Relaxed crystal structures

BaZnGaO (P4/nmm), relaxed in r2SCAN:
{"group": "P4/nmm", "origin": 2, "cell": {"a": 4.132, "c": 9.131}, "sites": [["Zn", "2a", 0.75, 0.25, 0], ["Ga", "2c", 0.25, 0.25, 0.1571], ["O", "2c", 0.25, 0.25, 0.3682], ["Ba", "2c", 0.25, 0.25, 0.6557]]}

SrZnGaO (P4/nmm), relaxed in r2SCAN:
{"group": "P4/nmm", "origin": 2, "cell": {"a": 4.01, "c": 8.838}, "sites": [["Zn", "2a", 0.75, 0.25, 0], ["Ga", "2c", 0.25, 0.25, 0.1636], ["O", "2c", 0.25, 0.25, 0.3806], ["Sr", "2c", 0.25, 0.25, 0.6533]]}
